Relaxed point defects in MgHgSn2P4 (I-4)

Each is one defect in a periodic cell, named by the atoms that it adds and removes. Nearby atoms may have rearranged, and its site needn't be the most stable one. Unless it was free, the lattice is the bulk crystal's, which may come from another functional.

One interstitial Li atom (Hg6LiMg6P24Sn12, charge -1), relaxed in r2SCAN+rVV10:
49
Lattice="2.9444 -8.8331 -5.7527 2.9444 8.8331 -5.7527 8.8331 -2.9444 5.7527" pbc="T T T"
Hg 5.821 -2.912 -8.612
Sn 8.758 0.036 -8.611
P 4.4 -4.557 -7.317
P 4.495 1.435 -7.286
P 7.37 -1.459 -7.16
Mg 3.097 3.051 -5.968
Sn 5.901 -5.916 -5.847
Sn 5.874 -0.005 -5.766
Mg 8.809 -2.955 -5.703
Sn 11.61 -0.253 -5.457
P 4.443 -7.367 -4.399
P 4.487 -1.62 -4.405
P 7.333 1.511 -4.351
P 4.446 4.499 -4.389
P 7.372 -4.525 -4.347
P 13.197 -4.33 -4.342
P 10.009 -1.551 -3.993
Hg 2.969 -5.83 -2.99
Hg 3.016 -0.097 -2.957
Sn 5.882 3.013 -2.952
Hg 8.929 -6.01 -2.905
Sn 5.949 -3.021 -2.917
Li 8.94 -8.814 -2.801
Sn 11.718 -2.959 -2.831
Hg 8.607 0.112 -2.618
P 4.464 1.502 -1.53
P 7.317 4.469 -1.468
P 7.368 -7.477 -1.352
P 10.371 -4.536 -1.425
P 4.441 -4.389 -1.436
P 1.46 -1.409 -1.413
P 10.289 1.601 -1.407
P 10.348 -10.053 -1.347
P 7.28 -1.606 -1.313
Mg 5.887 0.051 -0.072
Mg 11.696 -11.701 -0.047
Mg 11.79 -6.092 -0.045
Mg 5.935 -5.87 -0.015
Sn 8.944 -3.018 -0.046
Sn 2.991 -2.872 -0.03
Sn 8.785 3.035 0
P 10.673 -1.596 1.042
P 10.154 -7.34 1.432
P 7.397 -4.363 1.425
P 7.538 1.342 1.351
P 4.4 -1.373 1.451
Sn 9.081 -0.347 2.625
Sn 8.832 -5.817 2.878
Hg 6.022 -2.867 3.014

One interstitial Li atom (Hg12LiMg12P48Sn24, charge +1), relaxed in r2SCAN+rVV10:
97
Lattice="-8.8331 -8.8331 -5.7527 8.8331 -8.8331 -5.7527 5.8887 -5.8887 11.5055" pbc="T T T"
P 1.489 -16.212 -10.094
Hg -0.006 -14.715 -8.652
P 1.514 -19.105 -7.181
P -4.41 -13.233 -7.172
P 1.475 -13.205 -7.201
Mg 2.95 -14.722 -5.867
Sn -0.003 -11.772 -5.761
Sn 5.889 -11.758 -5.791
Mg 8.821 -8.84 -5.752
Mg 2.945 -8.83 -5.748
P 1.417 -16.137 -4.351
P 4.449 -19.155 -4.341
P 4.471 -13.301 -4.348
P -1.477 -13.244 -4.347
P -4.449 -10.29 -4.345
P 1.442 -10.291 -4.335
P 7.322 -10.302 -4.327
P -1.441 -7.387 -4.341
P 4.45 -7.373 -4.337
Hg 2.924 -17.709 -2.9
Sn -0.103 -14.723 -2.876
Li 2.942 -14.734 -2.895
Sn 5.991 -14.718 -2.879
Hg -2.965 -11.764 -2.871
Hg 8.853 -11.765 -2.883
Hg 2.972 -11.734 -2.887
Sn -5.887 -8.831 -2.903
Sn -0.001 -8.832 -2.879
Sn 5.889 -8.828 -2.881
Hg -2.934 -5.89 -2.895
Hg 2.943 -5.893 -2.884
P -4.415 -7.409 -1.452
P 4.441 -22.051 -1.423
P 4.425 -16.126 -1.434
P 1.463 -13.314 -1.434
P 7.369 -13.252 -1.408
P -1.447 -10.287 -1.428
P 4.448 -10.274 -1.41
P 1.457 -7.394 -1.433
P 7.342 -7.371 -1.432
P -1.455 -4.404 -1.421
Sn 2.95 -20.606 -0.006
Mg 5.879 -17.66 -0.014
Sn 8.855 -14.718 0.002
Mg 0.009 -11.785 -0.012
Mg 5.897 -11.771 0.012
Sn -2.937 -8.839 -0.01
Sn 2.937 -8.83 0.001
Sn 8.826 -8.845 -0.037
Mg 0.015 -5.893 -0.009
Mg 5.873 -5.895 -0.004
Sn 2.939 -2.944 -0.006
Sn 2.944 -14.719 0.107
P 4.382 -19.106 1.413
P 7.381 -16.197 1.398
P -1.495 -13.231 1.411
P 10.291 -13.235 1.432
P 1.507 -10.338 1.412
P 7.397 -10.305 1.427
P -1.465 -7.369 1.409
P 4.385 -7.347 1.422
P 1.499 -4.433 1.417
P 1.483 -16.222 1.455
P 4.403 -13.213 1.457
Sn 8.821 -17.661 2.847
Sn 2.941 -17.682 2.896
Hg -0.019 -14.712 2.897
Hg 5.905 -14.728 2.892
Hg 11.783 -14.723 2.888
Sn -2.94 -11.778 2.872
Sn 2.935 -11.767 2.9
Sn 8.834 -11.781 2.87
Hg 0.022 -8.853 2.882
Hg 5.869 -8.841 2.877
Sn 2.94 -5.889 2.87
P 4.391 -16.216 4.33
P 10.259 -16.22 4.316
P 1.479 -13.217 4.339
P 7.387 -13.216 4.336
P -1.498 -10.326 4.322
P 4.395 -10.333 4.342
P 10.273 -10.33 4.333
P 1.496 -7.335 4.327
P 4.391 -4.445 4.324
P 7.349 -7.348 4.353
Mg 2.936 -14.719 5.751
Sn -0.012 -11.768 5.754
Sn 5.889 -11.778 5.756
Mg 2.941 -8.833 5.755
Mg 8.826 -8.835 5.763
Sn 5.864 -5.882 5.767
Mg 2.946 -2.95 5.752
P 1.444 -10.29 7.171
P 7.328 -10.287 7.18
P 4.432 -7.381 7.179
Sn 5.879 -8.832 8.629
P 7.328 -7.393 10.085

One interstitial Fe atom (FeHg6Mg6P24Sn12, charge +2, atomic moments summing to 3.6 μB), loosely relaxed in r2SCAN+rVV10:
49
Lattice="2.9444 -8.8331 -5.7527 2.9444 8.8331 -5.7527 8.8331 -2.9444 5.7527" pbc="T T T"
Hg 5.877 -2.929 -8.683
Sn 8.644 -0.028 -8.642
Hg 5.893 2.935 -8.591
P 4.395 1.455 -7.163
P 4.466 -4.405 -7.124
P 7.303 -1.473 -7.14
Sn 5.925 -5.911 -5.753
Mg 8.816 -2.921 -5.755
Mg 2.962 2.981 -5.765
Mg 2.958 -2.972 -5.708
Sn 5.855 0.009 -5.732
Sn 11.751 -0.017 -5.594
P 4.372 -7.358 -4.393
P 7.358 1.5 -4.378
P 4.469 4.446 -4.357
P 7.341 -4.399 -4.339
P 13.164 -4.412 -4.344
P 4.447 -1.5 -4.317
P 10.281 -1.516 -4.271
Fe 8.849 -8.836 -2.97
Sn 5.904 -2.938 -2.885
Hg 2.971 -0.029 -2.864
Hg 8.787 0.04 -2.86
Sn 5.892 2.948 -2.937
Hg 8.805 5.703 -2.92
Hg 8.868 -5.7 -2.842
Sn 11.78 -2.946 -2.848
Sn 11.773 2.949 -2.826
P 10.235 -10.192 -1.511
P 7.408 -7.503 -1.53
P 4.453 1.513 -1.457
P 4.476 -4.402 -1.439
P 1.462 -1.466 -1.403
P 7.361 -1.514 -1.42
P 10.291 1.495 -1.406
P 7.282 4.391 -1.417
P 10.369 -4.379 -1.343
Mg 5.946 -5.917 -0.065
Mg 5.892 0.003 -0.095
Sn 2.983 -2.949 -0.049
Sn 8.852 -2.914 0.02
Sn 8.78 2.941 -0.028
Mg 11.692 5.875 -0.046
P 7.422 -4.464 1.39
P 10.346 -1.463 1.421
P 10.276 -7.331 1.472
P 4.372 -1.388 1.478
P 7.395 1.397 1.524
Sn 9.005 0.02 2.901

One interstitial Fe atom (FeHg6Mg6P24Sn12, charge +4, atomic moments summing to 3.6 μB), loosely relaxed in r2SCAN+rVV10:
49
Lattice="2.9444 -8.8331 -5.7527 2.9444 8.8331 -5.7527 8.8331 -2.9444 5.7527" pbc="T T T"
Hg 5.901 -2.923 -8.647
Sn 8.809 0.028 -8.61
Hg 5.83 2.968 -8.607
P 4.349 -4.366 -7.238
P 7.331 -1.417 -7.205
P 4.391 1.473 -7.16
Sn 5.704 -5.866 -5.769
Mg 8.819 -2.801 -5.768
Sn 5.884 0.028 -5.76
Fe 8.829 -5.877 -5.685
Mg 2.943 -2.912 -5.72
Mg 14.711 -2.925 -5.738
Sn 11.751 0.047 -5.69
P 7.348 -4.449 -4.428
P 7.367 1.479 -4.355
P 4.404 4.424 -4.37
P 4.387 -7.366 -4.299
P 13.224 -4.346 -4.292
P 4.505 -1.49 -4.323
P 10.32 -1.463 -4.306
Sn 5.877 2.949 -3.015
Hg 2.879 -0.123 -2.94
Hg 8.815 0.011 -2.87
Sn 5.913 -2.92 -2.8
Sn 11.753 -2.912 -2.833
Sn 11.797 2.958 -2.837
Hg 8.827 -5.876 -2.724
P 10.329 1.477 -1.452
P 10.254 -10.266 -1.361
P 7.328 -7.375 -1.407
P 4.426 -4.409 -1.444
P 10.308 -4.364 -1.385
P 1.461 -1.479 -1.37
P 7.412 -1.501 -1.401
P 4.485 1.604 -1.34
P 7.263 4.311 -1.341
Mg 5.888 -5.86 0.003
Sn 2.955 -2.953 -0.006
Mg 5.86 -0.122 -0.004
Mg 11.75 -0.005 0.005
Sn 8.979 2.954 0.008
Sn 8.823 -2.955 0.085
P 7.344 1.519 1.34
P 10.283 -7.305 1.432
P 7.358 -4.45 1.476
P 4.342 -1.463 1.455
P 10.269 -1.42 1.466
Hg 5.927 -2.856 2.834
Sn 8.778 -0.034 2.941

One interstitial Fe atom (FeHg6Mg6P24Sn12, atomic moments summing to 2.1 μB), loosely relaxed in r2SCAN+rVV10:
49
Lattice="2.9444 -8.8331 -5.7527 2.9444 8.8331 -5.7527 8.8331 -2.9444 5.7527" pbc="T T T"
Hg 5.883 -2.992 -8.667
Sn 8.702 0.009 -8.599
Hg 5.876 2.978 -8.545
P 4.366 -4.444 -7.198
P 4.381 1.435 -7.158
P 7.301 -1.479 -7.148
Sn 5.845 -5.914 -5.788
Mg 8.814 -2.941 -5.77
Mg 2.968 2.987 -5.761
Mg 2.962 8.789 -5.767
Sn 5.845 -0.021 -5.727
Sn 11.804 -0.093 -5.623
P 7.261 -4.373 -4.389
P 7.346 1.498 -4.391
P 4.5 4.44 -4.375
P 4.371 -7.35 -4.342
P 13.206 -4.399 -4.325
P 4.377 -1.492 -4.321
P 10.261 -1.524 -4.27
Fe 9.196 -8.778 -2.892
Hg 8.826 -5.693 -2.939
Sn 5.833 -2.955 -2.894
Sn 11.758 -2.96 -2.857
Hg 2.848 -0.016 -2.878
Hg 8.778 0.03 -2.866
Sn 5.879 2.945 -2.925
Hg 8.845 5.755 -2.817
P 7.509 -7.533 -1.531
P 4.376 1.509 -1.497
P 10.301 -10.312 -1.37
P 4.491 -4.429 -1.385
P 10.301 -4.376 -1.375
P 1.48 -1.543 -1.385
P 7.295 -1.502 -1.445
P 10.327 1.494 -1.443
P 7.305 4.353 -1.398
Mg 6.02 -5.98 -0.1
Mg 5.846 0.048 -0.111
Mg 11.752 -5.913 -0.007
Sn 8.785 -2.913 -0.002
Sn 8.85 2.926 -0.008
Sn 3.12 -2.85 0.077
P 7.378 -4.455 1.398
P 10.271 -1.436 1.378
P 7.259 1.522 1.365
P 10.285 -7.348 1.45
P 4.587 -1.228 1.657
Sn 8.842 -0.003 2.832
Sn 8.849 -5.875 2.881

One interstitial Fe atom (FeHg6Mg6P24Sn12, charge -2, atomic moments summing to 2 μB), loosely relaxed in r2SCAN+rVV10:
49
Lattice="2.9444 -8.8331 -5.7527 2.9444 8.8331 -5.7527 8.8331 -2.9444 5.7527" pbc="T T T"
Hg 5.967 -3.014 -8.727
Hg 5.894 2.972 -8.571
P 4.413 -4.412 -7.237
P 7.347 -1.411 -7.234
P 4.382 1.426 -7.188
Sn 5.843 -5.913 -5.821
Mg 8.804 -2.904 -5.837
Sn 5.843 -0.049 -5.77
Mg 3.007 8.725 -5.771
Sn 11.812 -0.081 -5.607
P 4.512 4.408 -4.468
P 4.356 -7.346 -4.405
P 7.291 -4.374 -4.441
P 7.311 1.472 -4.395
P 13.204 -4.412 -4.34
P 4.377 -1.519 -4.347
P 10.257 -1.521 -4.288
Hg 8.822 -5.741 -2.962
Sn 5.816 2.922 -2.959
Sn 5.848 -8.702 -2.885
Sn 5.816 -3.023 -2.92
Sn 11.762 -2.969 -2.884
Hg 2.742 -0.071 -2.91
Hg 8.75 0.008 -2.858
Hg 8.85 5.737 -2.735
Fe 9.281 -8.713 -2.367
P 7.456 -7.389 -1.452
P 7.254 -1.533 -1.473
P 4.324 1.463 -1.541
P 10.275 1.508 -1.458
P 4.45 -4.434 -1.394
P 10.291 -4.382 -1.403
P 1.432 -1.623 -1.421
P 7.25 4.317 -1.42
P 10.404 -10.389 -1.324
Mg 5.955 -5.95 -0.082
Mg 5.817 0.036 -0.12
Mg 11.784 0.049 -0.074
Mg 11.729 -5.948 -0.027
Sn 8.756 -2.929 -0.024
Sn 8.778 2.9 0.041
Sn 3.204 -2.721 0.132
P 10.267 -1.434 1.314
P 7.319 -4.435 1.371
P 7.259 1.414 1.402
P 10.257 -7.336 1.487
P 4.932 -0.97 1.949
Sn 8.774 -5.858 2.847
Sn 8.874 -0.035 2.853

One interstitial Fe atom (FeHg6Mg6P24Sn12, charge -1, atomic moments summing to 1.5 μB), loosely relaxed in r2SCAN+rVV10:
49
Lattice="2.9444 -8.8331 -5.7527 2.9444 8.8331 -5.7527 8.8331 -2.9444 5.7527" pbc="T T T"
Hg 5.923 -3.008 -8.698
Hg 5.848 3.039 -8.533
P 4.376 -4.426 -7.232
P 7.316 -1.417 -7.21
P 4.378 1.437 -7.177
Sn 5.834 -5.897 -5.814
Mg 8.819 -2.892 -5.836
Sn 5.837 -0.03 -5.749
Mg 3.025 8.695 -5.747
Sn 11.842 -0.16 -5.619
P 4.3 -7.292 -4.409
P 7.285 -4.344 -4.449
P 7.335 1.484 -4.398
P 4.516 4.427 -4.419
P 13.205 -4.419 -4.335
P 4.366 -1.492 -4.329
P 10.251 -1.52 -4.27
Hg 8.789 -5.701 -2.961
Sn 5.728 -8.688 -2.894
Sn 5.847 -2.962 -2.917
Sn 11.762 -2.964 -2.88
Hg 2.803 0.002 -2.877
Sn 5.861 2.929 -2.944
Hg 8.762 0.025 -2.84
Hg 8.885 5.747 -2.781
Fe 9.127 -8.948 -2.458
P 7.486 -7.492 -1.542
P 4.377 1.493 -1.486
P 10.307 1.522 -1.457
P 4.529 -4.455 -1.407
P 10.292 -4.378 -1.404
P 1.504 -1.603 -1.408
P 7.265 -1.494 -1.422
P 7.284 4.362 -1.441
P 10.414 -10.44 -1.323
Mg 6.031 -6.011 -0.101
Mg 11.738 -5.924 -0.022
Sn 8.787 -2.911 -0.012
Mg 5.846 0.07 -0.02
Mg 11.794 0.056 -0.046
Sn 8.808 2.943 -0.018
Sn 3.201 -2.832 0.093
P 10.254 -7.345 1.439
P 7.356 -4.451 1.367
P 10.266 -1.405 1.354
P 7.332 1.51 1.396
P 4.624 -1.151 1.793
Sn 8.808 -0.009 2.841
Sn 8.827 -5.857 2.854

One interstitial Fe atom (FeHg6Mg6P24Sn12, charge +1, atomic moments summing to 2.9 μB), loosely relaxed in r2SCAN+rVV10:
49
Lattice="2.9444 -8.8331 -5.7527 2.9444 8.8331 -5.7527 8.8331 -2.9444 5.7527" pbc="T T T"
Hg 5.881 -2.937 -8.679
Sn 8.723 0.005 -8.633
Hg 5.893 2.949 -8.586
P 4.434 -4.42 -7.155
P 7.343 -1.466 -7.167
P 4.397 1.444 -7.167
Sn 5.904 -5.908 -5.767
Mg 8.83 -2.931 -5.766
Mg 2.952 -2.964 -5.732
Sn 5.882 0.005 -5.75
Sn 11.777 -0.02 -5.609
P 4.397 -7.36 -4.367
P 7.334 -4.401 -4.355
P 7.349 1.503 -4.364
P 4.451 4.426 -4.365
P 13.178 -4.406 -4.338
P 4.452 -1.497 -4.338
P 10.292 -1.513 -4.282
Fe 8.841 -8.842 -2.853
Hg 8.84 -5.754 -2.863
Sn 5.893 -2.952 -2.894
Sn 11.775 -2.954 -2.855
Hg 2.949 -0.03 -2.885
Hg 8.814 0.045 -2.864
Sn 5.882 2.961 -2.929
Hg 8.809 5.773 -2.912
Sn 11.78 2.96 -2.84
P 4.431 1.518 -1.474
P 10.268 -10.239 -1.44
P 7.397 -7.459 -1.447
P 4.469 -4.395 -1.423
P 10.345 -4.391 -1.373
P 1.466 -1.475 -1.403
P 7.361 -1.518 -1.448
P 10.307 1.511 -1.41
P 7.306 4.389 -1.424
Mg 5.89 0.007 -0.136
Mg 5.932 -5.903 -0.039
Sn 2.988 -2.926 -0.007
Sn 8.835 -2.928 0.003
Mg 11.784 0.023 -0.022
Sn 8.775 2.921 0.008
Mg 11.725 5.869 -0.02
P 7.406 -4.446 1.404
P 10.312 -1.461 1.403
P 4.44 -1.347 1.442
P 10.289 -7.323 1.468
P 7.319 1.357 1.497
Sn 8.938 -0.014 2.9

One interstitial Fe atom (FeHg6Mg6P24Sn12, charge +3, atomic moments summing to 4.2 μB), loosely relaxed in r2SCAN+rVV10:
49
Lattice="2.9444 -8.8331 -5.7527 2.9444 8.8331 -5.7527 8.8331 -2.9444 5.7527" pbc="T T T"
Mg 5.888 0.003 -11.494
Hg 5.922 -2.928 -8.651
Hg 5.84 2.967 -8.609
P 4.358 -4.382 -7.245
P 7.36 -1.426 -7.204
P 4.391 1.453 -7.171
Sn 5.711 -5.884 -5.782
Mg 8.839 -2.822 -5.78
Sn 5.894 0.018 -5.785
Fe 8.838 -5.901 -5.689
Mg 2.947 -2.928 -5.734
Sn 11.763 0.038 -5.709
P 7.349 -4.461 -4.433
P 7.373 1.46 -4.362
P 4.419 4.416 -4.374
P 4.392 -7.374 -4.302
P 13.233 -4.369 -4.298
P 4.516 -1.505 -4.339
P 10.332 -1.472 -4.318
Hg 2.889 -0.148 -2.955
Sn 5.892 2.937 -3.035
Sn 5.873 -8.815 -2.885
Sn 11.766 -2.921 -2.868
Hg 8.84 0.006 -2.88
Sn 5.925 -2.934 -2.825
Hg 8.838 -5.888 -2.725
P 10.357 1.469 -1.455
P 10.281 -10.27 -1.361
P 7.329 -7.394 -1.414
P 4.451 -4.417 -1.445
P 10.332 -4.371 -1.399
P 1.458 -1.495 -1.378
P 7.414 -1.511 -1.415
P 7.275 4.294 -1.354
P 4.499 1.594 -1.35
Mg 5.898 -5.876 -0.004
Sn 2.966 -2.965 -0.028
Mg 5.868 -0.14 -0.018
Mg 11.771 -0.02 -0.005
Sn 8.99 2.942 -0.013
Sn 8.834 -2.966 0.057
P 7.361 1.5 1.332
P 10.291 -7.319 1.425
P 4.349 -1.476 1.444
P 7.368 -4.455 1.462
P 10.28 -1.437 1.452
Hg 5.956 -2.846 2.814
Sn 8.861 -5.883 2.884
Sn 8.794 -0.044 2.92
